Relaxed structures from a DFT study of interstitial H in amorphous InGaZnO4

They can include metastable forms and reference structures, such as a clean host or a free molecule. Learned potentials proposed many of the starting structures, and made any amorphous part.

A periodic cell (Ga24HIn24O96Zn24, charge -1), relaxed in HSE06:
169
Lattice="12.9211 0 0 0 12.9211 0 0 0 12.9211" pbc="T T T"
O 11.345 3.406 0.016
O 10.706 6.855 0.001
Zn 11.917 5.277 0.105
O 3.609 12.327 0.108
Ga 8.889 6.859 0.188
O 9.17 11.494 0.217
O 8.312 3.622 0.27
In 3.707 4.725 0.479
O 2.869 6.764 0.498
Ga 10.059 0.086 0.606
O 5.976 7.897 0.627
Ga 4.138 8.18 0.833
O 1.268 11.239 0.88
O 11.441 9.724 1.038
O 5.806 4.874 1.092
O 6.442 1.494 1.168
O 3.453 2.447 1.329
In 7.38 9.719 1.309
O 9.642 1.641 1.477
O 0.527 2.636 1.467
In 12.102 7.845 1.513
Ga 12.518 11.079 1.528
Ga 7.946 2.425 1.648
O 12.879 5.903 1.609
O 11.536 12.663 1.636
O 3.662 9.679 1.738
O 8.139 6.499 1.866
Ga 6.245 6.457 2.006
In 11.478 2.713 2.063
In 2.929 11.554 2.068
Ga 2.017 3.181 2.331
Zn 1.67 6.517 2.349
Zn 4.888 1.494 2.39
O 2.853 4.856 2.401
O 4.575 7.258 2.582
O 0.917 8.435 2.621
O 10.759 4.409 2.925
O 6.069 10.016 2.893
O 8.724 9.927 2.952
Zn 9.403 5.725 3.141
O 3.763 0.089 3.189
O 10.72 7.343 3.176
O 8.106 2.905 3.377
O 12.56 10.964 3.39
Zn 12.206 5.412 3.698
In 4.178 9.137 3.699
O 4.972 2.817 3.775
O 6.219 5.837 3.927
Ga 9.756 8.709 3.89
In 11.334 12.606 3.863
O 11.593 1.772 3.959
Zn 3.996 5.914 3.951
Ga 0.829 9.685 3.967
O 2.489 10.598 4.047
O 9.205 0.189 4.095
O 1.894 2.743 4.095
O 0.999 6.02 4.21
Ga 7.174 9.736 4.307
Zn 9.623 2.152 4.381
In 6.643 3.84 4.403
O 8.075 8.154 4.638
Ga 3.541 3.002 4.912
O 3.283 7.547 4.947
O 8.655 5.326 4.997
In 2.949 12.703 5.072
O 0.94 0.234 5.17
Ga 7.362 6.636 5.229
Ga 7.882 12.727 5.254
In 0.234 2.42 5.372
Ga 1.509 7.236 5.425
O 5.423 9.477 5.375
O 10.524 9.466 5.37
O 6.135 0.171 5.523
O 12.001 4.297 5.505
O 3.882 4.707 5.482
O 0.403 8.719 5.529
O 7.75 10.875 5.665
O 11.33 12.293 5.903
O 3.59 1.597 6.097
O 9.539 2.714 6.215
O 6.426 3.419 6.372
In 10.095 4.715 6.493
In 9.802 11.07 6.493
H 2.708 9.074 6.629
Zn 4.277 8.296 6.665
In 5.59 11.206 6.684
Ga 0.031 12.6 6.698
O 6.523 6.839 6.825
O 3.572 11.749 6.785
O 1.592 3.571 6.945
In 11.691 8.51 6.897
In 5.683 1.6 7.022
O 10.475 6.829 7.039
O 8.678 12.845 6.981
Zn 0.079 4.902 7.061
O 1.268 6.455 7.139
O 0.026 1.444 7.276
In 3.023 5.119 7.284
Zn 6.666 4.983 7.464
Zn 2.345 10.412 7.516
Ga 9.087 1.624 7.566
O 0.57 11.174 7.674
Zn 2.365 1.982 7.791
O 3.826 6.909 8.008
O 8.598 5.076 8.134
O 5.41 9.629 8.099
O 10.725 10.101 8.054
O 11.534 4.311 8.223
Zn 6.635 8.143 8.303
O 5.805 12.628 8.272
Ga 9.363 6.743 8.548
O 4.364 2.049 8.555
O 7.554 1.974 8.571
Zn 12.044 2.381 8.651
Zn 1.771 7.72 8.711
O 10.311 1.505 8.899
O 8.419 8.285 8.943
O 12.749 8.364 8.9
O 2.113 0.632 9.218
O 5.87 4.919 9.167
O 2.67 9.358 9.192
Zn 7.353 0.132 9.342
O 3.072 4.389 9.274
In 12.47 10.434 9.406
In 4.136 0.151 9.511
Zn 9.438 9.825 9.518
Zn 8.001 3.713 9.597
Ga 4.393 9.555 9.698
In 4.419 6.289 9.933
O 8.935 11.824 9.942
O 11.968 12.521 9.869
Ga 11.239 4.679 10.037
O 10.439 6.417 9.961
In 4.819 3.361 10.105
Ga 10.29 0.211 10.172
O 5.517 8.1 10.234
O 12.779 3.144 10.304
Ga 0.785 0.055 10.351
In 1.442 4.593 10.524
O 2.269 6.645 10.452
O 4.181 11.223 10.54
O 9.718 3.763 10.6
O 1.034 11.178 10.694
O 10.901 9.576 10.809
In 11.82 7.634 10.887
O 12.565 5.568 11.123
O 6.633 0.011 11.191
O 4.382 1.57 11.235
O 6.735 3.217 11.159
O 4.771 5.005 11.61
Zn 7.936 11.599 11.695
O 10.009 1.019 11.845
Zn 6.756 8.09 11.751
O 7.655 6.199 11.891
O 0.974 0.91 11.953
Ga 1.996 7.601 12
O 3.33 8.923 12.063
In 2.415 10.763 12.062
Zn 5.254 11.747 12.146
Zn 6.238 1.604 12.169
Ga 9.722 2.899 12.195
O 2.153 3.66 12.226
Zn 0.176 2.648 12.313
O 0.323 8.16 12.308
Ga 6.748 4.673 12.376
O 6.563 10.41 12.437
In 2.834 1.457 12.578
Zn 10.142 9.834 12.596
O 8.546 8.666 12.756

A periodic cell (Ga24HIn24O96Zn24, charge +1), relaxed in r2SCAN:
169
Lattice="12.9211 0 0 0 12.9211 0 0 0 12.9211" pbc="T T T"
Zn 11.963 5.22 0.067
O 3.639 12.291 0.084
Ga 8.904 6.839 0.158
O 8.331 3.687 0.313
O 9.058 11.469 0.255
In 3.672 4.693 0.405
O 2.857 6.754 0.472
Ga 9.993 0.067 0.609
O 5.938 7.885 0.654
Ga 4.105 8.164 0.801
O 1.272 11.209 0.887
O 11.429 9.703 1.046
O 5.767 4.897 1.128
O 6.425 1.515 1.196
O 3.465 2.451 1.327
In 7.497 9.83 1.287
O 0.523 2.547 1.42
O 9.624 1.641 1.465
In 12.121 7.814 1.49
Ga 12.514 11.064 1.52
Ga 7.94 2.442 1.645
O 12.901 5.858 1.593
O 11.492 12.628 1.609
O 3.703 9.697 1.674
O 8.166 6.518 1.855
In 11.468 2.695 2.023
Ga 6.272 6.509 1.974
In 2.965 11.581 2.05
Ga 1.986 3.121 2.304
O 2.779 4.823 2.318
Zn 4.899 1.61 2.441
Zn 1.695 6.53 2.351
O 0.943 8.417 2.632
O 4.474 7.226 2.656
O 10.756 4.385 2.944
O 6.137 10.045 2.857
O 8.809 9.97 2.975
Zn 9.421 5.728 3.102
O 3.789 0.155 3.166
O 10.768 7.319 3.188
O 8.117 2.839 3.394
O 12.591 10.959 3.385
Zn 4.248 5.385 3.513
In 4.251 9.164 3.64
O 4.916 3.115 3.714
Zn 12.213 5.399 3.676
In 11.305 12.571 3.834
O 11.595 1.756 3.931
O 6.258 5.853 3.883
Ga 9.834 8.718 3.889
Ga 0.88 9.697 3.957
O 2.555 10.586 4.017
O 9.191 0.18 4.059
O 1.892 2.76 4.088
O 1.001 6.033 4.207
Ga 7.251 9.756 4.272
Zn 9.663 2.129 4.371
In 6.771 3.861 4.46
O 8.146 8.174 4.644
Ga 3.509 3.097 4.954
O 8.627 5.314 4.971
In 2.962 12.745 5.039
H 3.584 6.825 5.084
O 0.94 0.23 5.161
Ga 7.378 6.674 5.2
Ga 7.864 12.779 5.227
In 0.22 2.407 5.345
O 3.218 7.714 5.259
O 5.471 9.419 5.335
O 3.724 4.909 5.36
O 10.576 9.528 5.359
O 6.112 0.232 5.477
O 12.023 4.303 5.525
Ga 1.371 7.199 5.491
O 0.513 8.813 5.607
O 7.724 10.912 5.657
O 11.274 12.372 5.894
O 3.613 1.641 6.072
O 9.45 2.748 6.182
O 6.231 3.533 6.385
In 10.109 4.728 6.459
In 9.771 11.112 6.496
In 5.635 11.202 6.644
Zn 4.726 8.139 6.717
O 3.581 11.647 6.678
Ga 12.903 12.634 6.675
O 6.507 6.925 6.802
In 11.715 8.596 6.909
In 5.693 1.623 7.039
O 1.638 3.569 6.959
O 10.544 6.856 6.984
O 8.627 12.887 6.982
Zn 0.084 4.847 7.12
O 1.237 6.439 7.203
O 0.018 1.471 7.268
In 3.038 5.125 7.294
Zn 6.66 5.058 7.462
Ga 9.067 1.665 7.567
O 0.456 11.17 7.637
Zn 2.356 1.955 7.797
Zn 2.297 10.801 7.769
O 3.943 6.869 7.978
O 8.613 5.151 8.056
O 5.463 9.616 8.063
O 10.702 10.15 8.065
O 5.805 12.619 8.239
O 11.525 4.289 8.273
Ga 9.374 6.826 8.438
Zn 6.679 8.154 8.454
O 4.345 2.047 8.566
O 7.506 2.016 8.55
Zn 12.053 2.368 8.701
Zn 1.67 7.711 8.747
O 2.758 9.291 8.819
O 10.301 1.526 8.89
O 8.471 8.367 8.873
O 12.715 8.386 8.938
O 2.148 0.478 9.085
O 6.027 4.892 9.232
Zn 7.358 0.148 9.303
O 3.16 4.428 9.289
In 12.403 10.472 9.443
Zn 9.421 9.889 9.534
In 4.194 0.151 9.558
Zn 7.877 3.8 9.6
Ga 4.381 9.529 9.634
In 4.434 6.261 9.934
O 8.927 11.849 9.923
O 11.966 12.545 9.936
Ga 11.028 4.798 9.982
O 10.328 6.515 9.951
In 4.856 3.337 10.123
Ga 10.278 0.244 10.175
O 5.523 8.097 10.22
Ga 0.814 0.096 10.31
O 0.178 2.797 10.256
O 2.22 6.636 10.401
In 1.422 4.503 10.454
O 1.136 11.161 10.531
O 4.149 11.162 10.496
O 9.62 3.777 10.578
O 10.881 9.606 10.829
In 11.781 7.63 10.903
O 12.485 5.439 11.018
O 6.571 12.889 11.143
O 4.38 1.553 11.245
O 6.731 3.167 11.237
O 4.806 5.012 11.604
Zn 7.913 11.576 11.631
O 9.922 1.01 11.845
Zn 6.739 8.148 11.793
O 7.621 6.216 11.894
O 1.012 0.758 12.002
Ga 1.977 7.57 11.969
O 3.299 8.905 11.973
In 2.374 10.767 12.058
Zn 5.24 11.643 12.12
Zn 6.218 1.534 12.201
Ga 9.681 2.906 12.185
O 2.157 3.634 12.198
Zn 0.18 2.531 12.272
O 0.302 8.117 12.314
Ga 6.741 4.673 12.408
O 6.573 10.319 12.352
In 2.841 1.423 12.598
Zn 10.138 9.848 12.604
O 8.575 8.657 12.768
O 11.356 3.358 12.869
O 10.73 6.806 12.882

A periodic cell (Ga24HIn24O96Zn24, charge +1), relaxed in HSE06:
169
Lattice="12.9211 0 0 0 12.9211 0 0 0 12.9211" pbc="T T T"
Zn 11.926 5.259 0.116
O 3.606 12.293 0.059
Ga 8.887 6.858 0.176
O 8.308 3.652 0.287
O 9.069 11.474 0.258
In 3.66 4.704 0.394
O 2.843 6.755 0.481
Ga 10.003 0.068 0.61
O 5.912 7.872 0.657
Ga 4.092 8.165 0.82
O 1.266 11.259 0.885
O 5.748 4.903 1.1
O 11.438 9.719 1.051
O 6.419 1.521 1.179
O 3.438 2.428 1.3
In 7.5 9.862 1.299
O 0.508 2.559 1.422
O 9.625 1.638 1.464
In 12.11 7.841 1.515
Ga 12.518 11.074 1.534
Ga 7.938 2.43 1.639
O 12.88 5.896 1.629
O 11.492 12.63 1.616
O 3.699 9.703 1.691
O 8.15 6.496 1.856
In 11.463 2.698 2.033
Ga 6.261 6.5 1.968
In 2.96 11.579 2.047
Ga 1.984 3.111 2.292
O 2.778 4.81 2.3
Zn 4.884 1.613 2.419
Zn 1.684 6.534 2.357
O 0.923 8.437 2.645
O 4.468 7.23 2.671
O 10.755 4.385 2.931
O 6.138 10.045 2.854
O 8.798 9.971 2.987
Zn 9.416 5.722 3.113
O 3.788 0.14 3.156
O 10.748 7.329 3.189
O 8.102 2.843 3.385
O 12.588 10.977 3.394
Zn 4.234 5.383 3.516
In 4.25 9.172 3.643
O 4.899 3.109 3.709
Zn 12.213 5.408 3.675
In 11.291 12.582 3.824
O 11.596 1.751 3.929
O 6.257 5.832 3.876
Ga 9.808 8.711 3.897
Ga 0.868 9.709 3.97
O 2.547 10.584 4.01
O 9.194 0.182 4.064
O 1.89 2.759 4.077
O 1.007 6.053 4.215
Ga 7.237 9.748 4.275
Zn 9.653 2.137 4.37
In 6.748 3.847 4.446
O 8.116 8.157 4.617
Ga 3.496 3.1 4.954
O 8.628 5.304 4.989
In 2.975 12.753 5.027
H 3.574 6.826 5.101
O 0.968 0.242 5.173
Ga 7.376 6.654 5.198
Ga 7.878 12.754 5.232
In 0.222 2.408 5.329
O 3.219 7.717 5.266
O 5.464 9.429 5.327
O 3.73 4.902 5.373
O 10.551 9.486 5.38
O 6.136 0.218 5.499
O 12.019 4.291 5.493
Ga 1.373 7.217 5.496
O 0.491 8.816 5.619
O 7.732 10.896 5.655
O 11.299 12.328 5.871
O 3.631 1.639 6.059
O 9.48 2.727 6.193
O 6.264 3.508 6.372
In 10.109 4.71 6.476
In 9.792 11.093 6.488
In 5.642 11.204 6.639
O 3.595 11.634 6.637
Zn 4.743 8.128 6.717
Ga 12.911 12.636 6.662
O 6.51 6.914 6.796
O 1.651 3.561 6.925
In 11.684 8.55 6.92
In 5.707 1.619 7.036
O 10.518 6.83 7.017
O 8.657 12.855 6.97
Zn 0.085 4.839 7.081
O 0.018 1.472 7.25
O 1.236 6.437 7.194
In 3.021 5.129 7.296
Zn 6.665 5.038 7.467
Ga 9.082 1.631 7.559
Zn 2.302 10.781 7.711
O 0.477 11.218 7.677
Zn 2.396 1.962 7.773
O 3.921 6.866 7.972
O 5.528 9.609 8.046
O 8.597 5.102 8.087
O 10.697 10.13 8.06
O 11.515 4.295 8.213
O 5.792 12.617 8.239
Zn 6.735 8.137 8.447
O 7.53 1.986 8.542
Ga 9.426 6.724 8.534
O 4.366 2.053 8.558
Zn 12.026 2.371 8.637
Zn 1.688 7.727 8.737
O 2.803 9.297 8.77
O 10.313 1.471 8.878
O 12.724 8.389 8.917
O 8.508 8.265 8.972
O 2.156 0.513 9.104
O 5.952 4.922 9.202
Zn 7.353 0.127 9.305
O 3.098 4.41 9.282
In 12.4 10.439 9.434
Zn 9.43 9.852 9.535
In 4.2 0.171 9.562
Zn 7.961 3.76 9.599
Ga 4.419 9.552 9.588
In 4.435 6.287 9.923
O 8.925 11.83 9.94
O 11.969 12.5 9.945
Ga 11.248 4.644 10.048
O 10.458 6.379 9.966
In 4.842 3.365 10.101
Ga 10.287 0.215 10.184
O 5.519 8.116 10.213
Ga 0.828 0.007 10.281
O 12.766 3.146 10.279
O 2.26 6.681 10.408
In 1.437 4.593 10.5
O 4.158 11.168 10.467
O 9.698 3.741 10.579
O 1.135 11.112 10.555
O 10.887 9.578 10.831
In 11.782 7.614 10.929
O 12.581 5.559 11.137
O 6.566 12.903 11.148
O 4.372 1.578 11.231
O 6.726 3.203 11.192
O 4.769 5.013 11.587
Zn 7.906 11.597 11.654
O 9.95 0.999 11.85
Zn 6.718 8.16 11.809
O 0.998 0.88 11.871
O 7.617 6.226 11.907
Ga 1.965 7.587 11.986
O 3.291 8.912 12.019
In 2.369 10.745 12.082
Zn 5.226 11.649 12.1
Zn 6.221 1.572 12.176
Ga 9.693 2.901 12.188
O 2.135 3.634 12.188
Zn 0.155 2.602 12.267
O 0.308 8.174 12.315
Ga 6.738 4.68 12.393
O 6.567 10.344 12.384
In 2.826 1.425 12.563
Zn 10.142 9.835 12.611
O 8.556 8.674 12.796
O 11.336 3.392 12.909
O 10.71 6.848 12.914

A periodic cell (Ga24HIn24O96Zn24, charge -1), relaxed in r2SCAN:
169
Lattice="12.9211 0 0 0 12.9211 0 0 0 12.9211" pbc="T T T"
O 10.706 6.839 0.03
O 3.608 12.269 0.085
Zn 11.908 5.232 0.16
Ga 8.875 6.828 0.221
O 8.341 3.693 0.303
O 9.075 11.475 0.259
In 3.7 4.67 0.498
O 2.875 6.76 0.491
Ga 9.98 0.072 0.629
O 5.964 7.876 0.68
Ga 4.13 8.163 0.839
O 1.253 11.227 0.861
O 5.8 4.846 1.123
O 11.412 9.715 1.069
O 6.454 1.506 1.206
O 3.451 2.448 1.294
In 7.315 9.712 1.312
O 0.526 2.573 1.432
O 9.614 1.639 1.499
Ga 12.51 11.07 1.529
O 0.003 5.929 1.586
In 12.088 7.842 1.573
O 11.503 12.647 1.607
Ga 7.941 2.485 1.661
O 3.597 9.634 1.756
O 8.14 6.484 1.911
In 11.477 2.664 2.048
Ga 6.244 6.395 2.076
In 2.938 11.556 2.076
Ga 1.998 3.14 2.318
Zn 4.868 1.5 2.391
O 2.792 4.84 2.389
Zn 1.685 6.53 2.37
O 4.544 7.217 2.641
O 0.925 8.448 2.675
O 10.839 4.43 2.849
O 6.011 10.037 2.923
O 8.687 9.898 2.953
Zn 9.37 5.59 3.133
O 3.67 0.164 3.167
O 10.722 7.309 3.21
O 8.239 3.14 3.323
O 12.614 10.988 3.391
O 4.883 2.942 3.662
Zn 12.206 5.423 3.727
In 4.167 9.114 3.734
In 11.298 12.586 3.834
Zn 3.994 5.848 3.921
Ga 9.727 8.668 3.896
O 9.244 0.213 4.038
O 11.61 1.763 3.966
O 6.235 5.743 3.964
Ga 0.859 9.705 4.021
O 1.85 2.71 4.081
O 2.54 10.593 4.129
O 0.985 6.059 4.23
Ga 7.161 9.76 4.313
Zn 9.626 2.17 4.37
In 6.652 3.602 4.506
O 8.069 8.181 4.71
Ga 3.51 2.973 4.873
O 8.739 5.361 5.021
O 3.278 7.609 5.101
O 6.706 1.308 5.233
Ga 7.389 6.591 5.19
H 4.981 12.023 5.177
In 3.066 12.616 5.184
Ga 7.895 12.902 5.237
O 1.049 0.184 5.267
O 10.51 9.498 5.348
In 0.221 2.408 5.38
O 3.658 4.723 5.4
O 5.455 9.281 5.426
O 12.011 4.321 5.517
Ga 1.509 7.217 5.488
O 0.505 8.783 5.644
O 7.608 11.056 5.581
O 11.303 12.268 5.87
O 3.641 1.595 6.091
O 9.517 2.741 6.209
O 6.101 3.727 6.456
In 10.115 4.74 6.517
Zn 4.69 7.804 6.515
In 9.725 11.091 6.47
In 5.432 11.073 6.695
Ga 12.906 12.589 6.681
O 6.549 6.926 6.81
In 11.692 8.591 6.909
O 1.545 3.535 6.996
O 8.677 12.865 6.994
In 5.775 1.75 7.052
Zn 0.066 4.904 7.096
O 10.536 6.867 7.077
O 12.824 1.431 7.249
O 1.284 6.434 7.208
In 3.031 5.039 7.301
O 3.424 11.807 7.268
Ga 9.097 1.647 7.573
Zn 6.673 5.125 7.56
O 0.334 11.132 7.711
Zn 2.379 1.972 7.763
O 4.005 6.752 7.967
O 5.889 12.689 8.049
O 8.612 5.13 8.125
O 10.607 10.103 8.071
Zn 2.122 10.732 8.129
O 5.593 9.716 8.242
O 11.528 4.312 8.252
Zn 6.683 8.164 8.38
O 4.344 2.022 8.552
O 7.549 2.025 8.563
Ga 9.416 6.761 8.574
Zn 12.043 2.383 8.663
Zn 1.625 7.659 8.778
O 10.323 1.471 8.906
O 2.802 9.153 8.894
O 8.432 8.251 9.042
O 12.696 8.384 8.966
In 4.067 0.014 9.22
O 2.025 0.665 9.171
Zn 7.332 0.121 9.28
O 3.124 4.369 9.31
O 6.022 4.846 9.31
In 12.286 10.434 9.498
Zn 7.925 3.781 9.628
Zn 9.343 9.848 9.558
Ga 4.417 9.486 9.689
O 8.9 11.812 9.94
In 4.442 6.21 9.954
O 10.426 6.391 10.023
Ga 11.228 4.66 10.078
O 11.906 12.464 10.101
Ga 10.225 0.222 10.212
In 4.839 3.265 10.155
Ga 0.758 0.051 10.337
O 12.757 3.112 10.32
O 5.516 8.031 10.252
O 2.26 6.634 10.435
O 1.194 11.135 10.425
O 4.123 11.183 10.44
In 1.435 4.565 10.517
O 9.68 3.747 10.581
O 10.816 9.562 10.868
In 11.775 7.614 10.98
O 6.629 12.887 11.129
O 4.395 1.467 11.219
O 6.745 3.134 11.246
O 12.571 5.551 11.165
O 4.769 4.948 11.641
Zn 7.897 11.546 11.678
Zn 6.742 8.063 11.779
O 9.898 1.016 11.87
O 7.635 6.185 11.915
O 0.96 0.833 11.968
Ga 1.993 7.59 11.997
O 3.335 8.922 11.999
In 2.363 10.754 12.048
Zn 5.212 11.733 12.022
Zn 6.218 1.507 12.202
Ga 9.682 2.906 12.191
O 2.136 3.609 12.206
Zn 0.18 2.605 12.312
O 0.347 8.246 12.295
Ga 6.738 4.643 12.404
O 6.499 10.358 12.391
In 2.842 1.411 12.547
Zn 10.078 9.83 12.661
O 8.519 8.64 12.79
O 11.335 3.374 12.913

A periodic cell (Ga24HIn24O96Zn24, charge -1), relaxed in HSE06:
169
Lattice="12.9211 0 0 0 12.9211 0 0 0 12.9211" pbc="T T T"
O 11.345 3.395 0.002
O 10.696 6.86 0.034
Zn 11.908 5.262 0.146
O 3.593 12.239 0.061
Ga 8.866 6.846 0.225
O 9.112 11.497 0.246
O 8.342 3.678 0.302
In 3.688 4.672 0.489
O 2.876 6.758 0.488
Ga 10.01 0.089 0.626
O 5.951 7.881 0.687
Ga 4.121 8.156 0.851
O 1.26 11.231 0.89
O 5.783 4.855 1.103
O 11.44 9.708 1.057
O 6.472 1.513 1.223
O 3.434 2.435 1.303
In 7.291 9.71 1.31
O 9.639 1.648 1.506
O 0.519 2.582 1.452
Ga 12.517 11.063 1.548
O 12.904 5.953 1.589
In 12.06 7.843 1.614
O 11.513 12.637 1.614
Ga 7.962 2.48 1.67
O 3.574 9.612 1.776
O 8.13 6.471 1.904
In 11.482 2.691 2.056
Ga 6.239 6.385 2.076
In 2.957 11.54 2.073
Ga 1.999 3.137 2.326
Zn 4.87 1.504 2.393
O 2.79 4.838 2.38
Zn 1.668 6.526 2.369
O 4.55 7.211 2.653
O 0.895 8.45 2.697
O 10.838 4.434 2.87
O 8.667 9.895 2.943
O 5.996 10.048 2.904
Zn 9.37 5.603 3.144
O 3.68 0.141 3.158
O 10.695 7.326 3.215
O 8.231 3.13 3.336
O 12.608 10.994 3.404
O 4.874 2.932 3.679
In 4.16 9.106 3.737
Zn 12.206 5.416 3.757
In 11.303 12.606 3.821
Zn 3.998 5.832 3.929
Ga 9.693 8.672 3.902
O 9.259 0.221 4.043
O 11.623 1.771 3.963
O 6.241 5.717 3.96
Ga 0.855 9.714 4.031
O 1.852 2.718 4.092
O 2.538 10.59 4.131
O 0.986 6.07 4.238
Ga 7.143 9.767 4.293
Zn 9.636 2.179 4.384
In 6.64 3.58 4.504
O 8.029 8.174 4.675
Ga 3.507 2.973 4.892
O 8.754 5.386 5.037
O 3.275 7.621 5.116
O 6.713 1.289 5.248
Ga 7.379 6.584 5.186
H 4.995 12.029 5.155
In 3.082 12.628 5.168
Ga 7.909 12.894 5.23
O 1.085 0.207 5.307
In 0.225 2.408 5.386
O 3.665 4.716 5.423
O 5.458 9.287 5.391
O 10.474 9.47 5.369
O 12.004 4.316 5.526
Ga 1.507 7.229 5.491
O 7.614 11.054 5.564
O 0.496 8.789 5.658
O 11.336 12.222 5.833
O 3.663 1.594 6.104
O 9.517 2.748 6.226
O 6.13 3.705 6.453
In 10.109 4.742 6.529
Zn 4.689 7.827 6.536
In 9.748 11.093 6.458
In 5.458 11.064 6.653
Ga 12.902 12.608 6.683
O 6.542 6.92 6.803
In 11.676 8.588 6.916
O 1.548 3.523 6.996
O 8.715 12.856 6.968
In 5.794 1.741 7.058
Zn 0.064 4.894 7.096
O 10.546 6.863 7.093
O 12.74 1.444 7.22
O 1.28 6.428 7.203
O 3.439 11.77 7.225
In 3.012 5.049 7.305
Ga 9.103 1.633 7.572
Zn 6.671 5.118 7.557
O 0.34 11.167 7.73
Zn 2.427 2.003 7.792
O 3.999 6.734 7.975
Zn 2.116 10.666 8.004
O 5.906 12.651 8.026
O 8.61 5.137 8.138
O 5.527 9.639 8.149
O 10.623 10.12 8.064
O 11.521 4.327 8.256
Zn 6.703 8.16 8.381
O 4.381 1.963 8.583
O 7.552 2.005 8.554
Ga 9.426 6.761 8.584
Zn 12.02 2.394 8.667
Zn 1.602 7.641 8.79
O 10.303 1.478 8.925
O 2.772 9.145 8.879
O 8.45 8.263 9.026
O 12.686 8.399 8.954
O 2.029 0.642 9.146
In 4.042 12.86 9.119
Zn 7.308 0.127 9.305
O 3.103 4.326 9.296
O 5.993 4.831 9.295
In 12.301 10.44 9.502
Zn 7.938 3.769 9.631
Ga 4.4 9.469 9.64
Zn 9.368 9.863 9.553
In 4.449 6.199 9.945
O 10.441 6.405 10.028
O 8.899 11.825 9.955
Ga 11.241 4.673 10.081
O 11.917 12.475 10.081
Ga 10.234 0.221 10.22
In 4.835 3.26 10.161
O 5.503 8.037 10.238
Ga 0.774 0.04 10.335
O 12.765 3.134 10.312
O 2.275 6.619 10.431
O 4.145 11.168 10.38
In 1.444 4.561 10.53
O 1.171 11.133 10.48
O 9.697 3.763 10.592
O 10.828 9.57 10.868
In 11.777 7.629 10.984
O 6.621 12.904 11.149
O 6.754 3.159 11.238
O 12.582 5.565 11.158
O 4.405 1.539 11.292
O 4.75 4.952 11.63
Zn 7.896 11.581 11.707
Zn 6.72 8.074 11.788
O 0.978 0.856 11.946
O 9.928 1.031 11.875
O 7.625 6.198 11.926
Ga 2.004 7.581 11.987
O 3.326 8.926 12.017
Zn 5.198 11.723 11.977
In 2.332 10.729 12.077
Zn 6.215 1.538 12.217
Ga 9.701 2.918 12.196
O 2.119 3.63 12.228
O 0.369 8.257 12.247
Zn 0.187 2.617 12.32
Ga 6.741 4.649 12.403
O 6.504 10.37 12.396
In 2.844 1.399 12.561
Zn 10.083 9.833 12.672
O 8.511 8.654 12.807
